Relaxed surfaces of HgTe7 (P3121)

Miller indices refer to the conventional cell with roughly a = 4.5 Å, c = 45.6 Å. A slab's termination, or an adsorbate's site, needn't be the most stable one. Unless it was free, the lattice is the bulk crystal's, which may come from another functional.

A (11-21) slab (15 Hg and 105 Te atoms), relaxed in r2SCAN+rVV10 with the first 63 atoms held:
120
Lattice="7.7966 0 0 3.8983 45.6752 0 0 0 28.6307" pbc="T T F"
Te 8.158 9.181 11.399
Te 2.546 18.526 11.454
Te 2.169 13.135 11.648
Hg 7.797 14.815 11.626
Te 2.525 24.394 11.651
Te 5.628 16.484 11.813
Te 7.735 31.704 11.925
Te 7.435 20.443 11.954
Te 5.378 22.407 12.032
Te 7.525 26.308 12.215
Hg 2.662 30.008 12.266
Te 5.566 28.318 12.504
Te 7.797 37.611 12.469
Te 7.858 43.543 12.509
Te 4.98 33.691 12.672
Te 10.683 35.625 12.831
Te 1.373 5.169 12.956
Te 4.91 39.551 13.025
Hg 5.135 45.196 13.016
Te 10.613 41.491 13.057
Te 4.169 3.209 13.329
Te 1.353 11.027 13.337
Te 6.129 1.18 13.418
Te 6.317 7.108 13.531
Te 4.26 9.071 13.647
Te 6.444 18.416 13.701
Te 6.067 13.024 13.895
Hg 3.898 14.704 13.874
Te 6.423 24.283 13.899
Te 1.73 16.373 14.061
Te 3.537 20.332 14.202
Te 3.836 31.593 14.173
Te 9.277 22.296 14.28
Te 3.627 26.197 14.463
Hg 6.56 29.897 14.514
Te 3.898 37.5 14.717
Te 9.464 28.207 14.752
Te 3.96 43.432 14.757
Te 8.878 33.581 14.92
Te 6.785 35.514 15.079
Te 5.272 5.058 15.203
Te 8.808 39.44 15.273
Te 6.715 41.38 15.305
Hg 9.033 45.085 15.264
Te 0.271 3.098 15.577
Te 5.251 10.916 15.585
Te 2.23 1.069 15.666
Te 2.418 6.997 15.779
Te 8.158 8.96 15.895
Te 2.546 18.305 15.949
Te 2.169 12.913 16.143
Hg 7.797 14.593 16.122
Te 2.525 24.172 16.147
Te 5.628 16.262 16.309
Te 7.735 31.482 16.421
Te 7.435 20.221 16.45
Te 5.378 22.186 16.528
Te 7.525 26.086 16.711
Hg 2.662 29.786 16.762
Te 5.566 28.096 17
Te 7.797 37.389 16.965
Te 7.858 43.321 17.005
Te 4.98 33.47 17.168
Te 2.093 13.413 7.25
Te 5.661 16.779 7.298
Hg 7.744 15.068 7.501
Te 7.29 20.696 7.54
Te 5.383 22.656 7.637
Te 7.358 26.518 7.808
Te 5.587 28.564 8.011
Te 6.078 1.397 8.919
Te 4.313 3.458 8.923
Te 6.314 7.324 9.173
Te 1.514 11.584 9.193
Te 4.401 9.313 9.255
Te 6.431 18.647 9.267
Te 6.04 13.217 9.434
Hg 4.001 15.033 9.366
Te 1.8 16.64 9.542
Te 6.378 24.522 9.523
Te 3.487 20.551 9.719
Te 9.291 22.544 9.774
Te 3.58 26.412 9.96
Hg 6.704 29.913 10.095
Te 9.568 28.54 10.169
Te 8.682 33.804 10.38
Te 6.792 35.782 10.576
Te 5.296 5.257 10.846
Te 8.789 39.614 10.761
Te 6.896 41.6 10.778
Hg 8.87 45.536 10.878
Te 2.09 1.166 11.036
Te 0.308 3.322 11.069
Te 5.282 11.15 11.232
Te 2.405 7.203 11.261
Te 10.703 35.433 17.318
Te 1.357 4.966 17.355
Hg 5.065 44.904 17.404
Te 4.918 39.327 17.492
Te 10.666 41.323 17.556
Te 1.334 10.845 17.731
Te 4.106 3.032 17.841
Te 6.216 6.983 17.942
Te 6.079 1.004 18.038
Te 4.407 9.076 18.036
Te 6.414 18.22 18.056
Te 6.483 24.031 18.262
Te 3.845 31.368 18.666
Hg 6.647 29.788 18.856
Te 3.907 37.298 19.14
Te 3.951 43.242 19.258
Te 8.844 33.306 19.439
Te 5.047 5.026 19.525
Te 6.81 35.28 19.57
Te 8.788 39.247 19.743
Hg 8.871 44.796 19.655
Te 6.741 41.201 19.835
Te 7.873 31.145 20.83
Te 7.82 37.179 21.32
Te 7.719 43.184 21.466

A (11-21) slab (15 Hg and 105 Te atoms), relaxed in r2SCAN+rVV10 with the first 63 atoms held:
120
Lattice="7.7966 0 0 3.8983 45.6752 0 0 0 28.6307" pbc="T T F"
Te 8.158 9.181 11.399
Te 2.546 18.526 11.454
Te 2.169 13.135 11.648
Hg 7.797 14.815 11.626
Te 2.525 24.394 11.651
Te 5.628 16.484 11.813
Te 7.735 31.704 11.925
Te 7.435 20.443 11.954
Te 5.378 22.407 12.032
Te 7.525 26.308 12.215
Hg 2.662 30.008 12.266
Te 5.566 28.318 12.504
Te 7.797 37.611 12.469
Te 7.858 43.543 12.509
Te 4.98 33.691 12.672
Te 10.683 35.625 12.831
Te 1.373 5.169 12.956
Te 4.91 39.551 13.025
Hg 5.135 45.196 13.016
Te 10.613 41.491 13.057
Te 4.169 3.209 13.329
Te 1.353 11.027 13.337
Te 6.129 1.18 13.418
Te 6.317 7.108 13.531
Te 4.26 9.071 13.647
Te 6.444 18.416 13.701
Te 6.067 13.024 13.895
Hg 3.898 14.704 13.874
Te 6.423 24.283 13.899
Te 1.73 16.373 14.061
Te 3.537 20.332 14.202
Te 3.836 31.593 14.173
Te 9.277 22.296 14.28
Te 3.627 26.197 14.463
Hg 6.56 29.897 14.514
Te 3.898 37.5 14.717
Te 9.464 28.207 14.752
Te 3.96 43.432 14.757
Te 8.878 33.581 14.92
Te 6.785 35.514 15.079
Te 5.272 5.058 15.203
Te 8.808 39.44 15.273
Te 6.715 41.38 15.305
Hg 9.033 45.085 15.264
Te 0.271 3.098 15.577
Te 5.251 10.916 15.585
Te 2.23 1.069 15.666
Te 2.418 6.997 15.779
Te 8.158 8.96 15.895
Te 2.546 18.305 15.949
Te 2.169 12.913 16.143
Hg 7.797 14.593 16.122
Te 2.525 24.172 16.147
Te 5.628 16.262 16.309
Te 7.735 31.482 16.421
Te 7.435 20.221 16.45
Te 5.378 22.186 16.528
Te 7.525 26.086 16.711
Hg 2.662 29.786 16.762
Te 5.566 28.096 17
Te 7.797 37.389 16.965
Te 7.858 43.321 17.005
Te 4.98 33.47 17.168
Te 2.112 13.402 7.217
Te 5.671 16.759 7.302
Hg 7.778 15.071 7.485
Te 7.296 20.686 7.542
Te 5.391 22.649 7.634
Te 7.364 26.513 7.809
Te 5.594 28.56 8.009
Te 6.086 1.393 8.922
Te 4.324 3.456 8.921
Te 1.479 11.48 9.044
Te 6.312 7.333 9.156
Te 4.364 9.318 9.234
Te 6.431 18.631 9.261
Te 6.063 13.199 9.413
Hg 3.983 14.975 9.363
Te 1.81 16.626 9.547
Te 6.379 24.516 9.521
Te 3.492 20.548 9.719
Te 9.295 22.541 9.774
Te 3.584 26.411 9.961
Hg 6.708 29.907 10.096
Te 9.574 28.543 10.166
Te 8.685 33.804 10.382
Te 6.796 35.785 10.574
Te 5.319 5.27 10.825
Te 8.797 39.615 10.765
Te 6.905 41.601 10.772
Hg 8.876 45.528 10.874
Te 2.102 1.179 11.051
Te 0.305 3.324 11.07
Te 5.282 11.149 11.184
Te 2.412 7.209 11.273
Te 10.702 35.432 17.314
Te 1.361 4.958 17.365
Hg 5.075 44.896 17.404
Te 4.922 39.323 17.491
Te 10.67 41.319 17.555
Te 1.339 10.835 17.726
Te 4.121 2.998 17.852
Te 6.09 0.975 18.039
Te 6.192 6.932 17.963
Te 4.291 8.922 18.018
Te 6.421 18.217 18.057
Te 6.483 24.033 18.263
Te 3.845 31.37 18.666
Hg 6.65 29.786 18.855
Te 3.908 37.296 19.138
Te 3.959 43.235 19.259
Te 8.849 33.303 19.438
Te 5.084 4.955 19.562
Te 6.814 35.276 19.566
Te 8.793 39.242 19.744
Hg 8.879 44.773 19.661
Te 6.742 41.192 19.835
Te 7.878 31.143 20.828
Te 7.826 37.173 21.319
Te 7.715 43.175 21.472

A (01-12) slab (9 Hg and 63 Te atoms), relaxed in r2SCAN+rVV10:
72
Lattice="4.5014 0 0 0 46.2811 0 0 0 29.4689" pbc="T T F"
Te 0.709 17.167 7.654
Hg 2.58 15.639 8.914
Te 3.365 29.185 9.011
Te 0.282 19.143 9.52
Te 3.214 9.953 9.664
Te 4.466 14 9.938
Te 3.136 23.447 10.112
Te 3.579 36.827 10.071
Te 0.607 27.396 10.253
Te 0.198 41.022 10.399
Te 3.348 4.204 10.503
Te 0.487 8.186 10.883
Hg 3.386 31.058 10.932
Te 0.851 35.016 11.291
Te 2.928 12.146 11.394
Te 3.151 17.822 11.423
Te 0.256 21.777 11.635
Te 3.256 25.767 11.68
Te 3.257 39.033 11.73
Te 0.329 2.344 11.876
Te 3.183 6.4 12.211
Te 0.812 42.893 12.422
Te 3.499 33.248 12.539
Hg 0.516 16.271 12.776
Te 1.149 29.89 12.968
Hg 3.028 0.874 13.282
Te 2.943 20.186 13.253
Te 0.753 10.589 13.47
Te 2.436 14.572 13.713
Te 1.016 37.447 13.842
Te 0.872 24.166 13.921
Te 2.641 41.436 14.064
Te 2.903 28.073 14.234
Te 0.758 4.81 14.253
Te 1.106 45.563 14.329
Te 2.59 8.808 14.734
Hg 1.131 31.949 14.734
Te 1.106 18.334 15.139
Te 0.758 12.806 15.216
Te 2.903 35.824 15.235
Te 2.641 22.461 15.405
Te 0.872 39.731 15.547
Te 1.016 26.451 15.627
Te 2.436 3.044 15.756
Te 0.753 7.027 15.999
Hg 3.028 16.742 16.187
Te 2.943 43.712 16.216
Te 1.149 34.007 16.501
Hg 0.516 1.345 16.693
Te 3.499 30.649 16.93
Te 0.812 21.005 17.047
Te 3.183 11.216 17.258
Te 0.329 15.272 17.593
Te 3.257 24.864 17.739
Te 3.256 38.131 17.789
Te 0.256 42.12 17.834
Te 3.151 46.076 18.046
Te 2.928 5.47 18.075
Te 0.851 28.882 18.178
Hg 3.386 32.84 18.537
Te 0.487 9.43 18.586
Te 3.348 13.412 18.966
Te 0.198 22.875 19.069
Te 0.607 36.501 19.216
Te 3.579 27.071 19.398
Te 3.136 40.45 19.357
Te 4.466 3.616 19.531
Te 3.214 7.663 19.805
Te 0.282 44.755 19.949
Te 3.365 34.712 20.458
Hg 2.58 1.977 20.555
Te 0.709 0.449 21.815

A (01-12) slab (15 Hg and 105 Te atoms), relaxed in r2SCAN+rVV10:
120
Lattice="4.5014 0 0 0 46.2811 0 0 0 37.1541" pbc="T T F"
Te 0.76 17.02 7.491
Hg 2.642 15.564 8.825
Te 3.261 29.275 8.983
Te 0.259 19.01 9.315
Te 3.307 9.942 9.774
Te 0.019 13.923 9.917
Te 3.031 23.472 9.947
Te 0.485 27.444 10.167
Te 3.459 36.92 10.246
Te 3.458 4.156 10.609
Te 0.164 41.013 10.554
Hg 3.297 31.117 10.942
Te 0.574 8.165 10.98
Te 3.157 17.726 11.24
Te 0.186 21.787 11.406
Te 0.751 35.097 11.42
Te 2.986 12.122 11.501
Te 3.151 25.776 11.576
Te 0.442 2.292 11.984
Te 3.205 39.098 11.982
Te 3.277 6.365 12.296
Hg 0.471 15.901 12.297
Te 0.83 42.882 12.537
Te 3.399 33.274 12.601
Te 1.069 29.893 12.916
Te 2.929 20.266 13.045
Hg 3.15 0.824 13.418
Te 0.893 10.568 13.555
Te 2.405 14.667 13.778
Te 0.828 24.147 13.772
Te 0.926 37.509 14.028
Te 2.835 28.049 14.121
Te 2.666 41.512 14.209
Te 0.946 4.734 14.328
Te 1.209 45.555 14.504
Hg 0.991 31.938 14.72
Te 2.727 8.787 14.789
Te 0.97 18.314 15.01
Te 2.559 22.357 15.173
Te 0.75 12.815 15.314
Te 2.801 35.801 15.374
Te 0.968 26.385 15.509
Te 0.931 39.821 15.706
Te 2.607 3.022 15.825
Te 0.91 6.989 16.063
Hg 2.872 16.782 16.234
Te 1.032 33.945 16.56
Te 3.078 43.994 16.628
Te 0.761 20.594 16.697
Te 3.296 30.578 16.746
Hg 0.773 1.266 16.863
Te 3.188 11.262 17.301
Te 0.216 15.323 17.61
Te 3.257 24.746 17.649
Te 3.236 38.154 17.841
Te 0.586 28.762 17.956
Te 3.088 5.386 18.075
Te 0.446 42.265 18.115
Te 3.358 46.234 18.325
Te 0.498 9.465 18.577
Hg 3.174 32.605 18.577
Te 3.358 18.977 18.829
Te 0.446 22.946 19.039
Te 3.088 13.543 19.079
Te 0.586 36.449 19.198
Te 3.236 27.057 19.313
Te 0.216 3.606 19.545
Te 3.257 40.465 19.505
Te 3.188 7.667 19.853
Hg 0.773 17.664 20.291
Te 3.296 34.633 20.408
Te 3.078 21.217 20.526
Te 0.761 44.617 20.458
Te 1.032 31.265 20.594
Hg 2.872 2.147 20.92
Te 0.91 11.94 21.091
Te 2.607 15.908 21.329
Te 0.931 25.39 21.448
Te 0.968 38.825 21.646
Te 0.75 6.115 21.84
Te 2.801 29.409 21.78
Te 2.559 42.854 21.981
Te 0.97 0.616 22.144
Te 2.727 10.143 22.365
Hg 0.991 33.273 22.434
Te 1.209 19.656 22.65
Te 0.946 14.195 22.827
Te 2.666 23.699 22.945
Te 2.835 37.162 23.033
Te 0.926 27.702 23.126
Te 2.405 4.263 23.376
Te 0.828 41.064 23.382
Te 0.893 8.362 23.6
Hg 3.15 18.106 23.737
Te 2.929 44.944 24.109
Te 1.069 35.318 24.238
Te 0.83 22.329 24.617
Te 3.399 31.937 24.553
Hg 0.471 3.029 24.857
Te 3.277 12.564 24.858
Te 0.442 16.637 25.17
Te 3.205 26.113 25.172
Te 3.151 39.435 25.578
Te 2.986 6.808 25.653
Te 0.751 30.114 25.734
Te 0.186 43.424 25.748
Te 3.157 1.203 25.914
Te 0.574 10.764 26.174
Hg 3.297 34.093 26.212
Te 3.458 14.774 26.545
Te 0.164 24.197 26.6
Te 3.459 28.29 26.909
Te 0.485 37.767 26.987
Te 0.019 5.006 27.237
Te 3.031 41.738 27.207
Te 3.307 8.987 27.38
Te 0.259 46.201 27.839
Te 3.261 35.935 28.172
Hg 2.642 3.365 28.329
Te 0.76 1.91 29.663

A (10-18) slab (12 Hg and 84 Te atoms), relaxed in r2SCAN+rVV10 with the first 48 atoms held:
96
Lattice="4.5014 0 0 0 55.2607 0 0 0 24.8781" pbc="T T F"
Te 0.927 23.067 10.348
Te 3.096 6.96 10.548
Te 0.874 14.057 10.568
Te 1.001 46.144 10.556
Te 0.376 9.183 10.733
Te 3.105 30.019 10.681
Te 1.034 37.218 10.652
Te 3.188 53.151 10.708
Te 2.719 16.217 10.844
Hg 3.074 20.707 10.83
Te 2.719 25.197 10.816
Hg 2.965 39.163 10.778
Te 0.289 41.21 10.754
Te 2.792 48.337 10.83
Te 0.289 0.205 10.906
Hg 2.965 2.251 10.882
Te 0.376 32.232 10.927
Te 1.034 4.196 11.007
Te 3.105 11.395 10.979
Te 3.188 43.524 10.952
Te 0.874 27.357 11.092
Te 3.096 34.454 11.112
Te 1.001 50.531 11.104
Te 0.927 18.347 11.312
Te 3.178 20.867 13.566
Te 0.845 4.76 13.766
Te 3.124 11.857 13.786
Te 3.252 43.944 13.774
Te 0.854 27.819 13.899
Te 3.285 35.018 13.871
Te 0.938 50.951 13.926
Te 2.626 6.983 13.951
Hg 0.823 18.507 14.048
Te 0.468 22.997 14.034
Hg 0.714 36.963 13.996
Te 2.54 39.01 13.973
Te 0.542 46.137 14.048
Hg 0.714 0.051 14.1
Te 0.468 14.017 14.062
Te 2.626 30.032 14.146
Te 2.54 53.265 14.124
Te 3.285 1.996 14.226
Te 0.854 9.195 14.197
Te 0.938 41.324 14.17
Te 3.124 25.157 14.31
Te 0.845 32.254 14.33
Te 3.252 48.331 14.322
Te 3.178 16.147 14.53
Te 3.068 25.477 6.46
Te 3.535 48.165 7.099
Te 3.153 16.534 7.194
Te 0.818 32.431 7.269
Te 0.351 27.414 7.448
Te 3.519 39.305 7.381
Te 0.775 50.331 7.543
Te 2.458 11.545 7.635
Te 0.613 18.459 7.567
Hg 0.738 41.445 7.596
Te 2.677 43.305 7.591
Te 2.355 2.374 7.691
Te 2.922 34.154 7.726
Te 3.235 6.417 7.776
Te 0.765 9.396 7.78
Te 0.711 13.812 7.755
Te 0.84 45.923 7.75
Hg 0.604 4.457 7.887
Te 3.016 29.556 7.916
Te 0.56 37.083 7.914
Hg 4.075 23.493 7.988
Te 3.492 52.506 7.955
Te 0.821 0.099 8.058
Te 3.193 20.646 8.08
Te 0.943 18.568 16.798
Te 3.071 39.115 16.82
Hg 1.824 15.721 16.89
Te 1.241 41.969 16.923
Te 2.811 2.131 16.964
Te 0.765 9.658 16.962
Hg 2.854 34.758 16.991
Te 2.962 25.402 17.123
Te 3.016 29.818 17.099
Te 0.984 32.797 17.102
Te 3.091 48.552 17.128
Te 0.672 5.06 17.152
Te 0.208 27.669 17.243
Te 0.105 36.84 17.187
Te 2.864 20.755 17.311
Te 3.026 44.144 17.335
Te 0.427 51.17 17.287
Hg 2.989 53.03 17.282
Te 2.602 11.801 17.43
Te 1.268 55.169 17.497
Te 3.068 6.783 17.61
Te 0.902 22.68 17.684
Te 1.285 46.309 17.779
Te 0.817 13.737 18.418

A (10-18) slab (12 Hg and 84 Te atoms), relaxed in r2SCAN+rVV10 with the first 48 atoms held:
96
Lattice="4.5014 0 0 0 55.2607 0 0 0 24.8781" pbc="T T F"
Te 0.927 23.067 10.348
Te 3.096 6.96 10.548
Te 0.874 14.057 10.568
Te 1.001 46.144 10.556
Te 0.376 9.183 10.733
Te 3.105 30.019 10.681
Te 1.034 37.218 10.652
Te 3.188 53.151 10.708
Te 2.719 16.217 10.844
Hg 3.074 20.707 10.83
Te 2.719 25.197 10.816
Hg 2.965 39.163 10.778
Te 0.289 41.21 10.754
Te 2.792 48.337 10.83
Te 0.289 0.205 10.906
Hg 2.965 2.251 10.882
Te 0.376 32.232 10.927
Te 1.034 4.196 11.007
Te 3.105 11.395 10.979
Te 3.188 43.524 10.952
Te 0.874 27.357 11.092
Te 3.096 34.454 11.112
Te 1.001 50.531 11.104
Te 0.927 18.347 11.312
Te 3.178 20.867 13.566
Te 0.845 4.76 13.766
Te 3.124 11.857 13.786
Te 3.252 43.944 13.774
Te 0.854 27.819 13.899
Te 3.285 35.018 13.871
Te 0.938 50.951 13.926
Te 2.626 6.983 13.951
Hg 0.823 18.507 14.048
Te 0.468 22.997 14.034
Hg 0.714 36.963 13.996
Te 2.54 39.01 13.973
Te 0.542 46.137 14.048
Hg 0.714 0.051 14.1
Te 0.468 14.017 14.062
Te 2.626 30.032 14.146
Te 2.54 53.265 14.124
Te 3.285 1.996 14.226
Te 0.854 9.195 14.197
Te 0.938 41.324 14.17
Te 3.124 25.157 14.31
Te 0.845 32.254 14.33
Te 3.252 48.331 14.322
Te 3.178 16.147 14.53
Te 3.052 25.515 6.47
Te 3.159 16.516 7.241
Te 3.558 39.279 7.344
Te 3.386 48.163 7.265
Te 0.312 27.465 7.428
Te 0.929 32.29 7.398
Te 2.64 43.355 7.55
Te 2.454 11.54 7.637
Te 0.589 18.469 7.594
Hg 0.772 41.407 7.591
Te 0.669 50.31 7.623
Te 2.379 2.371 7.682
Te 0.91 45.816 7.748
Te 3.257 6.414 7.76
Te 0.772 9.381 7.789
Te 0.712 13.81 7.752
Te 2.867 34.118 7.807
Hg 0.641 4.47 7.888
Te 2.941 29.658 7.903
Te 0.631 37.076 7.909
Te 0.845 0.115 8.027
Hg 4.093 23.548 7.993
Te 3.424 52.529 7.963
Te 3.201 20.662 8.081
Te 0.95 18.552 16.797
Hg 1.842 15.666 16.885
Te 3.096 39.099 16.851
Te 1.173 41.946 16.915
Te 2.882 2.138 16.97
Te 0.69 9.557 16.975
Hg 2.892 34.744 16.99
Te 0.616 5.096 17.071
Te 2.963 25.404 17.126
Te 3.023 29.833 17.089
Te 1.006 32.801 17.118
Te 3.161 48.659 17.13
Te 0.203 27.674 17.241
Te 0.128 36.843 17.196
Te 2.839 20.745 17.284
Te 2.92 44.165 17.255
Te 0.389 51.12 17.328
Hg 3.023 53.068 17.287
Te 2.563 11.75 17.45
Te 3.18 6.924 17.48
Te 1.307 55.196 17.534
Te 0.908 22.698 17.637
Te 1.136 46.312 17.613
Te 0.801 13.699 18.408

A (01-11) slab (9 Hg and 63 Te atoms), relaxed in r2SCAN+rVV10 with the first 37 atoms held:
72
Lattice="4.5014 0 0 -2.2507 45.7859 0 0 0 29.0009" pbc="T T F"
Te 0.376 21.315 11.531
Hg 2.965 0.437 12.022
Te -1.377 36.615 11.965
Hg 0.714 15.71 12.147
Hg -1.428 30.966 12.085
Te 3.124 25.318 12.204
Te 0.376 40.618 12.638
Te 3.096 19.477 12.794
Te 1.001 10.112 12.851
Te 0.468 34.767 13.117
Te -1.216 44.637 13.155
Te 0.938 4.257 13.282
Te 2.54 14.14 13.46
Te -1.396 38.748 13.847
Te 2.792 8.239 14.027
Te 0.927 29.443 13.951
Te -1.323 32.821 14.103
Te 0.854 23.517 14.206
Te 2.54 2.339 14.593
Te 0.938 12.222 14.772
Te 1.034 17.627 14.898
Te 2.719 27.498 14.936
Te 1.001 6.367 15.202
Te 0.845 42.788 15.259
Te 2.626 21.647 15.415
Te 0.874 36.946 15.849
Hg 0.714 0.769 15.906
Hg 2.965 16.042 16.031
Hg 0.823 31.298 15.969
Te 0.874 25.65 16.089
Te -1.875 40.949 16.522
Te 3.252 10.444 16.735
Te 0.845 19.809 16.678
Te 2.719 35.099 17.002
Te 1.034 44.969 17.039
Te 3.188 4.589 17.166
Te 0.289 14.471 17.345
Te 1.038 16.971 7.178
Hg 2.933 15.427 8.395
Te 0.727 18.958 8.978
Te 3.35 9.773 9.051
Te 3.279 3.951 9.508
Te 0.265 13.751 9.514
Te -1.319 29.205 10.033
Te 0.592 7.892 10.137
Te 3.154 23.207 10.366
Te 0.262 1.947 10.639
Te 3.185 11.861 10.9
Te 3.269 17.302 11.008
Te 0.388 27.246 11.022
Te 3.282 6.04 11.36
Te -1.332 42.475 11.443
Te 0.846 39.074 17.735
Te 0.576 8.571 17.917
Te 3.269 23.857 17.977
Te -1.335 29.797 17.963
Te 0.922 33.158 17.974
Te 0.227 2.674 18.554
Te 3.308 12.523 18.577
Te 0.515 27.852 18.919
Te 3.336 6.684 19.003
Te 0.568 22.238 19.089
Te -1.342 43.097 19.221
Hg 2.969 0.931 19.694
Hg -1.326 31.777 19.834
Te -1.326 37.233 19.772
Te 3.212 25.935 19.893
Te 0.435 41.235 20.436
Te 0.491 35.371 20.952
Te -1.187 45.245 20.974
Te -1.276 39.345 21.591
Te -1.244 33.435 21.946

A (11-23) slab (15 Hg and 105 Te atoms), relaxed in r2SCAN+rVV10 with the first 74 atoms held:
120
Lattice="7.7966 0 0 3.8983 46.1166 0 0 0 29.7047" pbc="T T F"
Te 2.169 12.26 11.583
Hg 6.56 29.322 11.617
Hg 5.135 44.694 11.617
Hg 7.797 13.934 11.725
Te 9.464 27.617 11.689
Te 2.546 17.644 11.915
Te 1.373 4.204 12.108
Te 5.628 15.577 12.074
Te 6.129 0.189 12.18
Te 4.169 2.217 12.289
Te 8.878 32.948 12.38
Te 7.435 19.503 12.601
Te 3.898 36.868 12.56
Te 2.525 23.465 12.684
Te 6.785 34.857 12.727
Te 6.317 6.078 12.87
Te 5.378 21.45 12.87
Te 1.353 9.997 13.059
Te 4.26 8.02 13.176
Te 3.96 42.768 13.178
Te 8.808 38.745 13.303
Te 7.525 25.314 13.432
Te 6.715 40.673 13.523
Te 7.735 30.713 13.669
Te 6.067 11.93 13.809
Hg 2.662 28.992 13.844
Hg 9.033 44.364 13.844
Te 5.566 27.287 13.915
Hg 3.898 13.604 13.952
Te 6.444 17.315 14.142
Te 5.272 3.874 14.334
Te 1.73 15.247 14.3
Te 6.129 45.976 14.406
Te 0.271 1.887 14.515
Te 4.98 32.618 14.606
Te 3.537 19.174 14.827
Te 7.797 36.539 14.787
Te 6.423 23.135 14.91
Te 10.683 34.527 14.954
Te 2.418 5.749 15.096
Te 9.277 21.121 15.096
Te 5.251 9.668 15.285
Te 8.158 7.69 15.403
Te 7.858 42.439 15.405
Te 4.91 38.416 15.529
Te 3.627 24.985 15.659
Te 10.613 40.343 15.75
Te 3.836 30.383 15.895
Te 2.169 11.601 16.036
Te 9.464 26.957 16.142
Hg 6.56 28.663 16.07
Hg 5.135 44.035 16.07
Hg 7.797 13.275 16.178
Te 2.546 16.985 16.368
Te 5.628 14.918 16.527
Te 1.373 3.545 16.561
Te 10.027 45.646 16.633
Te 4.169 1.558 16.742
Te 8.878 32.289 16.833
Te 3.898 36.209 17.013
Te 7.435 18.844 17.054
Te 2.525 22.806 17.136
Te 6.785 34.198 17.18
Te 6.317 5.419 17.322
Te 5.378 20.791 17.322
Te 1.353 9.338 17.512
Te 4.26 7.361 17.629
Te 3.96 42.109 17.631
Te 8.808 38.086 17.756
Te 7.525 24.655 17.885
Te 6.715 40.014 17.976
Te 7.735 30.054 18.122
Hg 2.662 28.333 18.297
Hg 9.033 43.705 18.297
Te 2.094 12.963 7.274
Te 5.635 16.281 7.643
Hg 7.719 14.558 7.66
Te 7.287 20.201 8.23
Te 5.378 22.143 8.513
Te 1.53 10.987 9.053
Te 7.267 26.043 9.08
Te 6.06 12.483 9.418
Te 5.46 28.042 9.481
Hg 4.026 14.315 9.551
Te 6.43 17.983 9.74
Te 1.817 15.929 9.843
Te 2.371 0.445 9.98
Te 0.527 2.45 10.05
Te 3.485 19.831 10.382
Te 9.292 21.81 10.637
Te 6.371 23.833 10.562
Te 2.377 6.424 10.742
Te 5.296 10.137 10.743
Te 2.961 35.021 10.792
Te 7.998 8.463 10.986
Te 4.817 39.051 11.057
Te 3.556 25.639 11.19
Te 10.699 41.016 11.313
Te 6.369 16.72 18.46
Te 5.498 26.565 18.453
Te 5.218 3.177 18.771
Te 5.18 32.215 18.94
Te 6.142 45.252 18.971
Te 0.325 1.183 19.054
Te 6.501 22.449 19.226
Te 7.832 35.888 19.209
Te 2.392 5.072 19.405
Te 3.003 33.931 19.431
Te 7.812 6.489 19.461
Te 7.861 41.774 19.865
Te 4.894 37.822 20.041
Hg 6.92 27.879 20.334
Te 3.925 29.754 20.33
Te 10.624 39.732 20.282
Hg 5.02 43.252 20.426
Te 1.517 2.855 20.893
Te 9.473 31.044 21.311
Te 3.914 35.621 21.425
Te 3.778 41.565 22.095
Te 8.292 28.86 22.425
